Relaxed structures: I4/mcm TiSb2(112) on P-3m1 SrZn2As2(0001)

2 cells of TiSb2(112) on 7 of SrZn2As2(0001), with [1-31] along [5-4-10]; the film is strained by +2.0% and +0.4% in the plane and −0.7% along its normal. The learned potential PET-MAD placed the film on the substrate, for up to three pairs of terminations. DFT then relaxed up to 6 Å on each side of the interface, with the rest of the substrate held and the rest of the film rigid, and the same atoms of each slab alone.

The interface (56 As, 40 Sb, 28 Sr, 20 Ti and 56 Zn atoms), relaxed in r2SCAN+rVV10:
200
Lattice="-2.1011 10.9177 0 -8.4045 -7.2785 0 0 0 53.76" pbc="T T F"
Zn -8.405 -2.426 6.995
Zn -4.203 -2.426 6.995
Zn -6.304 1.214 6.995
Zn -2.102 1.214 6.995
Zn -8.405 4.853 6.995
Zn -4.203 4.853 6.995
Zn -2.102 8.492 6.995
As -8.407 -4.853 7.343
As -6.306 -1.214 7.343
As -2.104 -1.214 7.343
As -8.407 2.426 7.343
As -4.205 2.425 7.343
As -6.306 6.065 7.343
As -2.104 6.065 7.343
Sr -8.404 -7.275 9.449
Sr -6.303 -3.635 9.449
Sr -8.404 0.004 9.449
Sr -4.202 0.004 9.449
Sr -6.303 3.643 9.449
Sr -2.101 3.643 9.449
Sr -4.202 7.282 9.449
As -8.405 -2.426 11.42
As -4.202 -2.426 11.42
As -6.303 1.213 11.42
As -2.101 1.213 11.42
As -8.405 4.852 11.42
As -4.202 4.852 11.42
As -2.101 8.492 11.42
Zn -8.405 -4.852 12.14
Zn -6.303 -1.213 12.14
Zn -2.101 -1.213 12.14
Zn -8.405 2.426 12.14
Zn -4.202 2.426 12.14
Zn -6.303 6.065 12.14
Zn -2.101 6.065 12.14
Zn -8.405 -2.426 14.008
Zn -4.202 -2.426 14.008
Zn -6.303 1.213 14.008
Zn -2.101 1.213 14.008
Zn -8.405 4.852 14.008
Zn -4.202 4.852 14.008
Zn -2.101 8.492 14.008
As -8.405 -4.852 14.729
As -6.303 -1.213 14.729
As -2.101 -1.213 14.729
As -8.405 2.426 14.729
As -4.202 2.426 14.729
As -6.303 6.065 14.729
As -2.101 6.065 14.729
Sr -6.303 -3.639 16.698
Sr -8.405 0 16.698
Sr -4.202 0 16.698
Sr 0 0 16.698
Sr -6.303 3.639 16.698
Sr -2.101 3.639 16.698
Sr -4.202 7.279 16.698
As -8.405 -2.426 18.667
As -4.202 -2.426 18.667
As -6.303 1.213 18.667
As -2.101 1.213 18.667
As -8.405 4.852 18.667
As -4.202 4.852 18.667
As -2.101 8.492 18.667
Zn -8.405 -4.852 19.387
Zn -6.303 -1.213 19.387
Zn -2.101 -1.213 19.387
Zn -8.405 2.426 19.387
Zn -4.202 2.426 19.387
Zn -6.303 6.065 19.387
Zn -2.101 6.065 19.387
Zn -8.405 -2.426 21.255
Zn -4.202 -2.426 21.255
Zn -6.303 1.213 21.255
Zn -2.101 1.213 21.255
Zn -8.405 4.852 21.255
Zn -4.202 4.852 21.255
Zn -2.101 8.492 21.255
As -8.405 -4.852 21.976
As -6.303 -1.213 21.976
As -2.101 -1.213 21.976
As -8.405 2.426 21.976
As -4.202 2.426 21.976
As -6.303 6.065 21.976
As -2.101 6.065 21.976
Sr -6.303 -3.639 23.945
Sr -8.405 0 23.945
Sr -4.202 0 23.945
Sr 0 0 23.945
Sr -6.303 3.639 23.945
Sr -2.101 3.639 23.945
Sr -4.202 7.279 23.945
As -8.405 -2.426 25.914
As -4.202 -2.426 25.914
As -6.303 1.213 25.914
As -2.101 1.213 25.914
As -8.405 4.852 25.914
As -4.202 4.852 25.914
As -2.101 8.492 25.914
Zn -8.405 -4.852 26.634
Zn -6.303 -1.213 26.634
Zn -2.101 -1.213 26.634
Zn -8.405 2.426 26.634
Zn -4.202 2.426 26.634
Zn -6.303 6.065 26.634
Zn -2.101 6.065 26.634
Zn -8.405 -2.426 28.502
Zn -4.202 -2.426 28.502
Zn -6.303 1.213 28.502
Zn -2.101 1.213 28.502
Zn -8.405 4.852 28.502
Zn -4.202 4.852 28.502
Zn -2.101 8.492 28.502
As -8.4 -4.839 29.208
As -6.296 -1.224 29.222
As -2.117 -1.214 29.211
As -8.386 2.441 29.205
As -4.218 2.429 29.24
As -6.301 6.05 29.236
As -2.106 6.07 29.202
Sr -8.398 0.033 31.109
Sr -0.001 0.006 31.107
Sr -6.261 -3.673 31.196
Sr -4.229 -0.002 31.203
Sr -2.119 3.667 31.154
Sr -4.221 7.271 31.179
Sr -6.308 3.649 31.28
As -2.122 8.498 32.897
As -8.349 -2.388 33
As -2.134 1.247 33.081
As -8.453 4.772 33.304
As -4.16 -2.381 33.359
As -6.422 1.255 33.359
As -4.091 4.93 33.437
Zn -8.427 -4.906 33.574
Zn -1.987 -1.171 33.746
Zn -4.228 2.461 33.781
Zn -1.96 6.202 33.814
Zn -6.349 -1.214 33.946
Zn -6.295 6.098 33.866
Zn -8.638 2.355 34.023
Sb -8.551 -3.342 35.758
Sb -4.101 0.387 35.826
Ti -3.707 -2.404 36.124
Ti -6.799 1.266 36.11
Sb -9.492 0.258 36.156
Sb -3.011 9.679 36.247
Ti -7.857 -6.036 36.261
Ti -2.779 4.893 36.301
Sb -5.396 3.745 36.405
Sb -7.28 6.017 36.357
Sb -6.429 -1.524 36.755
Sb -2.193 2.103 37.039
Sb -8.365 3.058 37.839
Sb -4.21 6.776 37.846
Sb -7.575 -4.451 38.69
Ti -4.823 -3.326 38.687
Sb -3.343 -0.857 38.674
Ti -7.949 0.278 38.656
Ti -0.596 0.282 38.711
Sb -5.267 1.373 38.678
Ti -3.765 3.934 38.734
Sb -1.096 5.07 38.712
Sb -6.51 4.729 39.402
Sb -2.297 8.369 39.401
Sb -6.366 -1.502 40.396
Sb -2.157 2.13 40.428
Ti -5.954 -4.321 41.126
Ti -9.103 -0.69 41.125
Ti -1.751 -0.681 41.126
Sb -7.63 1.85 41.128
Ti -4.9 2.949 41.125
Sb -9.526 4.055 41.122
Sb -3.428 5.49 41.128
Sb -5.324 7.694 41.122
Sb -8.689 -3.508 41.881
Sb -4.487 0.131 41.881
Sb -6.455 4.794 42.876
Sb -2.253 8.433 42.876
Ti -7.102 -5.296 43.557
Sb -5.618 -2.781 43.552
Ti -2.9 -1.657 43.557
Sb -7.53 -0.581 43.559
Sb -1.416 0.858 43.552
Ti -6.032 1.956 43.558
Sb -3.328 3.058 43.559
Ti -1.83 5.595 43.558
Sb -8.758 2.8 44.358
Sb -4.555 6.439 44.358
Sb -8.554 -3.394 45.441
Sb -4.352 0.245 45.441
Ti -8.213 -6.299 45.873
Ti -4.01 -2.66 45.873
Ti -7.178 1.003 45.875
Ti -2.976 4.643 45.875
Sb -5.724 3.466 46.133
Sb -7.674 5.7 46.135
Sb -1.522 7.105 46.133
Sb -3.471 9.339 46.135
Sb -6.326 -1.462 46.799
Sb -2.124 2.177 46.799

The strained slab of I4/mcm TiSb2(112) alone (40 Sb and 20 Ti atoms), relaxed in r2SCAN+rVV10:
60
Lattice="-2.1011 10.9177 0 -8.4045 -7.2785 0 0 0 25.6" pbc="T T F"
Sb -8.712 -3.51 7.167
Sb -4.509 0.13 7.168
Sb -9.494 0.241 7.749
Sb -5.292 3.88 7.75
Sb -7.222 6.097 7.754
Sb -3.019 9.736 7.755
Ti -7.892 -6.044 8.034
Ti -3.69 -2.405 8.034
Ti -6.9 1.308 8.037
Ti -2.698 4.948 8.036
Sb -6.529 -1.614 8.481
Sb -2.327 2.025 8.481
Sb -8.432 3.103 9.571
Sb -4.23 6.742 9.571
Sb -7.581 -4.444 10.389
Ti -4.875 -3.346 10.363
Sb -3.378 -0.805 10.389
Ti -7.998 0.262 10.363
Ti -0.673 0.293 10.363
Sb -5.266 1.384 10.389
Ti -3.796 3.902 10.363
Sb -1.064 5.023 10.389
Sb -6.546 4.732 11.072
Sb -2.344 8.371 11.072
Sb -6.393 -1.503 12.075
Sb -2.191 2.136 12.075
Ti -5.981 -4.322 12.798
Ti -9.13 -0.692 12.797
Ti -1.778 -0.683 12.798
Sb -7.657 1.849 12.8
Ti -4.928 2.947 12.797
Sb -9.553 4.053 12.793
Sb -3.455 5.488 12.8
Sb -5.351 7.692 12.793
Sb -8.716 -3.51 13.553
Sb -4.514 0.129 13.553
Sb -6.482 4.793 14.547
Sb -2.28 8.432 14.547
Ti -7.129 -5.297 15.229
Sb -5.645 -2.782 15.223
Ti -2.927 -1.658 15.229
Sb -7.557 -0.582 15.231
Sb -1.443 0.857 15.223
Ti -6.059 1.954 15.23
Sb -3.355 3.057 15.231
Ti -1.857 5.593 15.23
Sb -8.785 2.799 16.029
Sb -4.582 6.438 16.029
Sb -8.581 -3.396 17.112
Sb -4.379 0.243 17.112
Ti -8.24 -6.301 17.544
Ti -4.037 -2.661 17.544
Ti -7.205 1.002 17.546
Ti -3.003 4.641 17.546
Sb -5.751 3.464 17.805
Sb -7.701 5.698 17.807
Sb -1.549 7.103 17.805
Sb -3.498 9.337 17.807
Sb -6.353 -1.463 18.471
Sb -2.151 2.176 18.471

The interface (56 As, 40 Sb, 28 Sr, 20 Ti and 56 Zn atoms), relaxed in r2SCAN+rVV10:
200
Lattice="-2.1011 10.9177 0 -8.4045 -7.2785 0 0 0 56" pbc="T T F"
Zn -8.405 -2.426 7.588
Zn -4.203 -2.426 7.588
Zn -6.304 1.214 7.588
Zn -2.102 1.214 7.588
Zn -8.405 4.853 7.588
Zn -4.203 4.853 7.588
Zn -2.102 8.492 7.588
As -8.407 -4.853 7.936
As -6.306 -1.214 7.936
As -2.104 -1.214 7.936
As -8.407 2.426 7.936
As -4.205 2.425 7.936
As -6.306 6.065 7.936
As -2.104 6.065 7.936
Sr -8.404 -7.275 10.043
Sr -6.303 -3.635 10.043
Sr -8.404 0.004 10.043
Sr -4.202 0.004 10.043
Sr -6.303 3.643 10.043
Sr -2.101 3.643 10.043
Sr -4.202 7.282 10.043
As -8.405 -2.426 12.013
As -4.202 -2.426 12.013
As -6.303 1.213 12.013
As -2.101 1.213 12.013
As -8.405 4.852 12.013
As -4.202 4.852 12.013
As -2.101 8.492 12.013
Zn -8.405 -4.852 12.733
Zn -6.303 -1.213 12.733
Zn -2.101 -1.213 12.733
Zn -8.405 2.426 12.733
Zn -4.202 2.426 12.733
Zn -6.303 6.065 12.733
Zn -2.101 6.065 12.733
Zn -8.405 -2.426 14.602
Zn -4.202 -2.426 14.602
Zn -6.303 1.213 14.602
Zn -2.101 1.213 14.602
Zn -8.405 4.852 14.602
Zn -4.202 4.852 14.602
Zn -2.101 8.492 14.602
As -8.405 -4.852 15.322
As -6.303 -1.213 15.322
As -2.101 -1.213 15.322
As -8.405 2.426 15.322
As -4.202 2.426 15.322
As -6.303 6.065 15.322
As -2.101 6.065 15.322
Sr -6.303 -3.639 17.291
Sr -8.405 0 17.291
Sr -4.202 0 17.291
Sr 0 0 17.291
Sr -6.303 3.639 17.291
Sr -2.101 3.639 17.291
Sr -4.202 7.279 17.291
As -8.405 -2.426 19.26
As -4.202 -2.426 19.26
As -6.303 1.213 19.26
As -2.101 1.213 19.26
As -8.405 4.852 19.26
As -4.202 4.852 19.26
As -2.101 8.492 19.26
Zn -8.405 -4.852 19.98
Zn -6.303 -1.213 19.98
Zn -2.101 -1.213 19.98
Zn -8.405 2.426 19.98
Zn -4.202 2.426 19.98
Zn -6.303 6.065 19.98
Zn -2.101 6.065 19.98
Zn -8.405 -2.426 21.849
Zn -4.202 -2.426 21.849
Zn -6.303 1.213 21.849
Zn -2.101 1.213 21.849
Zn -8.405 4.852 21.849
Zn -4.202 4.852 21.849
Zn -2.101 8.492 21.849
As -8.405 -4.852 22.569
As -6.303 -1.213 22.569
As -2.101 -1.213 22.569
As -8.405 2.426 22.569
As -4.202 2.426 22.569
As -6.303 6.065 22.569
As -2.101 6.065 22.569
Sr -6.303 -3.639 24.538
Sr -8.405 0 24.538
Sr -4.202 0 24.538
Sr 0 0 24.538
Sr -6.303 3.639 24.538
Sr -2.101 3.639 24.538
Sr -4.202 7.279 24.538
As -8.405 -2.426 26.507
As -4.202 -2.426 26.507
As -6.303 1.213 26.507
As -2.101 1.213 26.507
As -8.405 4.852 26.507
As -4.202 4.852 26.507
As -2.101 8.492 26.507
Zn -8.405 -4.852 27.227
Zn -6.303 -1.213 27.227
Zn -2.101 -1.213 27.227
Zn -8.405 2.426 27.227
Zn -4.202 2.426 27.227
Zn -6.303 6.065 27.227
Zn -2.101 6.065 27.227
Zn -8.405 -2.426 29.095
Zn -4.202 -2.426 29.095
Zn -6.303 1.213 29.095
Zn -2.101 1.213 29.095
Zn -8.405 4.852 29.095
Zn -4.202 4.852 29.095
Zn -2.101 8.492 29.095
As -8.418 -4.848 29.8
As -6.304 -1.214 29.796
As -2.092 -1.213 29.806
As -8.398 2.411 29.831
As -4.206 2.429 29.801
As -6.309 6.067 29.81
As -2.092 6.066 29.817
Sr -4.2 -0.003 31.725
Sr -4.199 7.267 31.74
Sr -8.381 -7.239 31.761
Sr -6.368 -3.623 31.753
Sr -8.363 -0.077 31.819
Sr -6.287 3.645 31.798
Sr -2.141 3.645 31.802
As -4.266 -2.392 33.705
As -2.17 1.222 33.741
As -8.355 4.932 33.739
As -2.027 8.496 33.718
As -6.2 1.182 33.796
As -4.181 4.93 33.849
As -8.543 -2.572 33.946
Zn -2.071 -1.192 34.098
Zn -6.275 6.102 34.233
Zn -4.184 2.522 34.393
Zn -8.459 -4.994 34.498
Zn -8.28 2.629 34.528
Zn -2.143 6.058 34.73
Zn -6.439 -1.986 34.889
Ti -4.781 -0.168 35.981
Sb -7.594 0.362 36.214
Ti -1.783 8.798 36.243
Sb -2.45 -1.714 36.621
Sb -8.095 -6.712 36.714
Sb -4.891 2.479 37.006
Sb -2.361 6.444 37.613
Sb -5.593 -2.479 37.659
Sb -1.983 2.9 38.43
Ti -7.573 -4.548 38.487
Sb -7.303 4.705 38.485
Ti -5.967 0.255 38.577
Ti -4.436 4.651 38.614
Sb -3.073 0.238 38.672
Sb -8.311 2 38.667
Ti -2.824 9.266 38.77
Sb -8.249 -1.678 39.021
Sb -5.145 7.424 39.202
Sb -8.32 -6.698 40.306
Sb -5.202 2.385 40.383
Ti -8.968 -3.959 41.017
Sb -6.043 -4.008 40.963
Sb -5.134 -1.231 41.023
Ti -7.427 0.561 41.024
Sb -2.882 5.087 41.005
Ti -2.179 -1.245 41.055
Ti -5.833 5.128 41.058
Sb -1.96 7.848 41.082
Sb -2.808 1.546 41.81
Sb -8.079 3.359 41.804
Sb -8.145 -1.733 42.733
Sb -4.993 7.365 42.733
Sb -5.867 1.041 43.445
Sb -2.716 10.139 43.445
Sb -8.107 -5.303 43.509
Ti -3.545 -0.752 43.469
Ti -8.798 1.068 43.469
Sb -4.955 3.795 43.509
Ti -2.018 3.757 43.483
Ti -7.271 5.577 43.483
Sb -5.795 -2.58 44.191
Sb -2.643 6.518 44.191
Sb -2.696 1.488 45.395
Sb -7.949 3.307 45.395
Sb -2.675 -2.176 45.831
Sb -7.928 -0.357 45.831
Ti -4.998 -0.348 45.817
Ti -1.846 8.75 45.817
Ti -6.555 -4.795 45.932
Ti -3.403 4.303 45.932
Sb -8.934 -3.085 45.975
Sb -5.782 6.013 45.975
Sb -0.165 0.573 46.801
Sb -5.417 2.392 46.801
Sb -6.011 -2.593 47.7
Sb -2.859 6.505 47.7
Ti -6.24 0.056 48.082
Ti -3.089 9.155 48.082
Sb -3.67 -0.88 48.462
Sb -8.922 0.94 48.462

The strained slab of I4/mcm TiSb2(112) alone (40 Sb and 20 Ti atoms), relaxed in r2SCAN+rVV10:
60
Lattice="-2.1011 10.9177 0 -8.4045 -7.2785 0 0 0 25.6" pbc="T T F"
Sb -2.089 -1.142 6.551
Sb -7.342 0.678 6.551
Ti -4.789 -0.217 6.936
Ti -10.042 1.603 6.935
Sb -8.216 -6.667 7.296
Sb -5.065 2.431 7.296
Sb -5.664 -2.553 8.233
Sb -2.512 6.545 8.233
Ti -7.716 -4.48 9.101
Sb -2.154 2.928 9.1
Ti -4.564 4.618 9.101
Sb -7.406 4.748 9.1
Ti -6.045 0.229 9.218
Sb -3.146 0.193 9.237
Sb -8.399 2.013 9.237
Ti -2.893 9.327 9.218
Sb -8.337 -1.665 9.62
Sb -5.185 7.433 9.62
Sb -8.386 -6.697 10.879
Sb -5.234 2.401 10.879
Sb -6.093 -3.977 11.548
Sb -2.941 5.121 11.548
Ti -9.02 -3.915 11.582
Sb -5.174 -1.218 11.587
Ti -2.24 -1.229 11.59
Ti -7.493 0.591 11.59
Ti -5.868 5.183 11.582
Sb -2.022 7.881 11.587
Sb -2.857 1.571 12.342
Sb -8.109 3.391 12.342
Sb -8.19 -1.704 13.289
Sb -5.039 7.394 13.289
Ti -3.591 -0.723 14.026
Ti -8.843 1.097 14.026
Sb -5.912 1.069 14.002
Ti -2.063 3.786 14.04
Ti -7.316 5.605 14.04
Sb -2.761 10.167 14.002
Sb -8.152 -5.275 14.066
Sb -5 3.823 14.066
Sb -5.841 -2.552 14.748
Sb -2.689 6.546 14.748
Sb -2.741 1.516 15.952
Sb -7.994 3.336 15.952
Sb -2.72 -2.148 16.387
Sb -7.973 -0.328 16.387
Ti -5.043 -0.32 16.374
Ti -1.892 8.778 16.374
Ti -6.6 -4.767 16.489
Sb -8.979 -3.056 16.531
Ti -3.448 4.331 16.489
Sb -5.827 6.042 16.531
Sb -0.21 0.601 17.357
Sb -5.463 2.421 17.357
Sb -6.056 -2.565 18.256
Sb -2.905 6.534 18.256
Ti -6.286 0.085 18.639
Ti -3.134 9.183 18.639
Sb -3.715 -0.851 19.019
Sb -8.968 0.968 19.019

The interface (56 As, 40 Sb, 28 Sr, 20 Ti and 56 Zn atoms), relaxed in r2SCAN+rVV10:
200
Lattice="-2.1011 10.9177 0 -8.4045 -7.2785 0 0 0 53.76" pbc="T T F"
Zn -8.405 -2.426 7.012
Zn -4.203 -2.426 7.012
Zn -6.304 1.214 7.012
Zn -2.102 1.214 7.012
Zn -8.405 4.853 7.012
Zn -4.203 4.853 7.012
Zn -2.102 8.492 7.012
As -8.407 -4.853 7.36
As -6.306 -1.214 7.36
As -2.104 -1.214 7.36
As -8.407 2.426 7.36
As -4.205 2.425 7.36
As -6.306 6.065 7.36
As -2.104 6.065 7.36
Sr -8.404 -7.275 9.466
Sr -6.303 -3.635 9.466
Sr -8.404 0.004 9.466
Sr -4.202 0.004 9.466
Sr -6.303 3.643 9.466
Sr -2.101 3.643 9.466
Sr -4.202 7.282 9.466
As -8.405 -2.426 11.437
As -4.202 -2.426 11.437
As -6.303 1.213 11.437
As -2.101 1.213 11.437
As -8.405 4.852 11.437
As -4.202 4.852 11.437
As -2.101 8.492 11.437
Zn -8.405 -4.852 12.157
Zn -6.303 -1.213 12.157
Zn -2.101 -1.213 12.157
Zn -8.405 2.426 12.157
Zn -4.202 2.426 12.157
Zn -6.303 6.065 12.157
Zn -2.101 6.065 12.157
Zn -8.405 -2.426 14.026
Zn -4.202 -2.426 14.026
Zn -6.303 1.213 14.026
Zn -2.101 1.213 14.026
Zn -8.405 4.852 14.026
Zn -4.202 4.852 14.026
Zn -2.101 8.492 14.026
As -8.405 -4.852 14.746
As -6.303 -1.213 14.746
As -2.101 -1.213 14.746
As -8.405 2.426 14.746
As -4.202 2.426 14.746
As -6.303 6.065 14.746
As -2.101 6.065 14.746
Sr -6.303 -3.639 16.715
Sr -8.405 0 16.715
Sr -4.202 0 16.715
Sr 0 0 16.715
Sr -6.303 3.639 16.715
Sr -2.101 3.639 16.715
Sr -4.202 7.279 16.715
As -8.405 -2.426 18.684
As -4.202 -2.426 18.684
As -6.303 1.213 18.684
As -2.101 1.213 18.684
As -8.405 4.852 18.684
As -4.202 4.852 18.684
As -2.101 8.492 18.684
Zn -8.405 -4.852 19.404
Zn -6.303 -1.213 19.404
Zn -2.101 -1.213 19.404
Zn -8.405 2.426 19.404
Zn -4.202 2.426 19.404
Zn -6.303 6.065 19.404
Zn -2.101 6.065 19.404
Zn -8.405 -2.426 21.273
Zn -4.202 -2.426 21.273
Zn -6.303 1.213 21.273
Zn -2.101 1.213 21.273
Zn -8.405 4.852 21.273
Zn -4.202 4.852 21.273
Zn -2.101 8.492 21.273
As -8.405 -4.852 21.993
As -6.303 -1.213 21.993
As -2.101 -1.213 21.993
As -8.405 2.426 21.993
As -4.202 2.426 21.993
As -6.303 6.065 21.993
As -2.101 6.065 21.993
Sr -6.303 -3.639 23.962
Sr -8.405 0 23.962
Sr -4.202 0 23.962
Sr 0 0 23.962
Sr -6.303 3.639 23.962
Sr -2.101 3.639 23.962
Sr -4.202 7.279 23.962
As -8.405 -2.426 25.931
As -4.202 -2.426 25.931
As -6.303 1.213 25.931
As -2.101 1.213 25.931
As -8.405 4.852 25.931
As -4.202 4.852 25.931
As -2.101 8.492 25.931
Zn -8.405 -4.852 26.651
Zn -6.303 -1.213 26.651
Zn -2.101 -1.213 26.651
Zn -8.405 2.426 26.651
Zn -4.202 2.426 26.651
Zn -6.303 6.065 26.651
Zn -2.101 6.065 26.651
Zn -8.405 -2.426 28.519
Zn -4.202 -2.426 28.519
Zn -6.303 1.213 28.519
Zn -2.101 1.213 28.519
Zn -8.405 4.852 28.519
Zn -4.202 4.852 28.519
Zn -2.101 8.492 28.519
As -8.39 -4.854 29.232
As -6.311 -1.227 29.248
As -2.089 -1.219 29.235
As -8.411 2.428 29.227
As -4.19 2.412 29.219
As -2.109 6.08 29.225
As -6.304 6.074 29.251
Sr -6.272 3.611 31.132
Sr -2.062 3.678 31.143
Sr -8.4 -7.264 31.222
Sr -4.182 -0.071 31.183
Sr -8.442 0.019 31.18
Sr -4.19 7.304 31.24
Sr -6.311 -3.671 31.291
As -6.279 1.129 33.056
As -2.104 1.278 33.079
As -4.181 4.881 33.128
As -8.414 -2.328 33.188
As -8.27 4.688 33.182
As -4.145 -2.501 33.391
Zn -4.185 2.432 33.358
As -2.195 8.611 33.485
Zn -2.121 6.088 33.747
Zn -6.308 -1.184 33.84
Zn -8.31 2.239 33.838
Zn -6.227 5.89 34.033
Zn -2.196 -1.023 34.136
Zn -0.781 2.981 34.313
Sb -7.755 -6.34 35.325
Sb -4.822 2.529 35.897
Sb -5.256 -2.373 36.095
Sb -1.927 6.734 36.321
Ti -2.37 9.496 36.621
Sb -2.629 0.202 36.719
Sb -7.833 2.11 36.764
Sb -6.874 4.959 36.755
Ti -4.047 4.953 36.842
Sb -1.747 3.107 36.863
Ti -7.24 -4.206 36.983
Ti -5.629 0.242 37.005
Sb -4.705 7.716 37.304
Sb -7.881 -1.437 37.599
Sb -7.979 -6.518 38.547
Sb -4.882 2.636 38.803
Sb -5.702 -3.728 39.341
Ti -1.808 -1.017 39.255
Ti -7.089 0.829 39.348
Ti -5.453 5.445 39.291
Sb -2.563 5.418 39.307
Sb -1.612 8.174 39.312
Ti -8.65 -3.715 39.353
Sb -4.745 -0.99 39.372
Sb -2.433 1.758 40.065
Sb -7.752 3.637 40.095
Sb -7.798 -1.451 41.017
Sb -4.646 7.647 41.017
Sb -7.731 -5.035 41.76
Ti -3.225 -0.496 41.763
Ti -8.477 1.324 41.763
Sb -5.541 1.319 41.766
Sb -4.58 4.063 41.76
Ti -1.642 4.06 41.764
Ti -6.895 5.879 41.764
Sb -2.389 10.417 41.766
Sb -5.458 -2.263 42.508
Sb -2.306 6.835 42.508
Sb -2.382 1.766 43.488
Sb -7.635 3.585 43.488
Ti -6.222 -4.521 44.193
Sb -8.568 -2.722 44.243
Sb -2.369 -1.804 44.248
Sb -7.622 0.016 44.248
Ti -4.661 -0.014 44.194
Ti -9.914 1.806 44.194
Ti -3.07 4.577 44.193
Sb -5.416 6.376 44.243
Sb -8.392 -6.342 44.94
Sb -5.24 2.756 44.94
Sb -5.71 -2.179 46.056
Sb -2.559 6.919 46.056
Ti -7.571 -4.142 46.466
Ti -5.954 0.518 46.465
Ti -4.42 4.956 46.466
Ti -2.802 9.617 46.465
Sb -3.122 0.412 46.769
Sb -8.375 2.231 46.769
Sb -2.129 3.302 46.77
Sb -7.382 5.122 46.77

The strained slab of I4/mcm TiSb2(112) alone (40 Sb and 20 Ti atoms), relaxed in r2SCAN+rVV10:
60
Lattice="-2.1011 10.9177 0 -8.4045 -7.2785 0 0 0 25.6" pbc="T T F"
Sb -8.197 -6.399 7.291
Sb -5.045 2.7 7.291
Sb -5.509 -2.234 7.739
Sb -2.358 6.864 7.739
Sb -2.726 0.325 8.521
Sb -7.979 2.145 8.521
Sb -1.754 3.13 8.521
Sb -7.007 4.95 8.521
Ti -7.321 -4.17 8.616
Ti -5.736 0.407 8.615
Ti -4.17 4.928 8.616
Ti -2.585 9.505 8.615
Sb -8.018 -1.366 9.079
Sb -4.867 7.732 9.079
Sb -8.064 -6.444 10.319
Sb -4.912 2.654 10.319
Ti -8.662 -3.668 11.016
Sb -5.718 -3.697 10.984
Sb -4.77 -0.955 10.983
Ti -1.847 -0.976 11.016
Ti -7.1 0.843 11.016
Ti -5.511 5.43 11.016
Sb -2.567 5.401 10.984
Sb -1.618 8.143 10.983
Sb -2.493 1.816 11.785
Sb -7.745 3.636 11.785
Sb -7.818 -1.432 12.69
Sb -4.666 7.666 12.69
Sb -7.752 -5.016 13.432
Ti -3.245 -0.477 13.435
Ti -8.498 1.343 13.435
Sb -5.561 1.338 13.439
Sb -4.601 4.083 13.432
Ti -1.663 4.079 13.437
Ti -6.916 5.899 13.437
Sb -2.41 10.436 13.439
Sb -5.478 -2.243 14.18
Sb -2.326 6.855 14.18
Sb -2.402 1.785 15.16
Sb -7.655 3.605 15.16
Ti -6.243 -4.502 15.866
Sb -8.589 -2.702 15.916
Sb -2.39 -1.784 15.92
Sb -7.643 0.035 15.92
Ti -4.682 0.006 15.867
Ti -9.934 1.825 15.867
Ti -3.091 4.596 15.866
Sb -5.437 6.396 15.916
Sb -8.412 -6.323 16.613
Sb -5.261 2.775 16.613
Sb -5.731 -2.159 17.728
Sb -2.579 6.939 17.728
Ti -7.592 -4.123 18.139
Ti -5.975 0.538 18.138
Ti -4.44 4.975 18.139
Ti -2.823 9.636 18.138
Sb -3.143 0.431 18.441
Sb -8.396 2.251 18.441
Sb -2.149 3.322 18.442
Sb -7.402 5.141 18.442
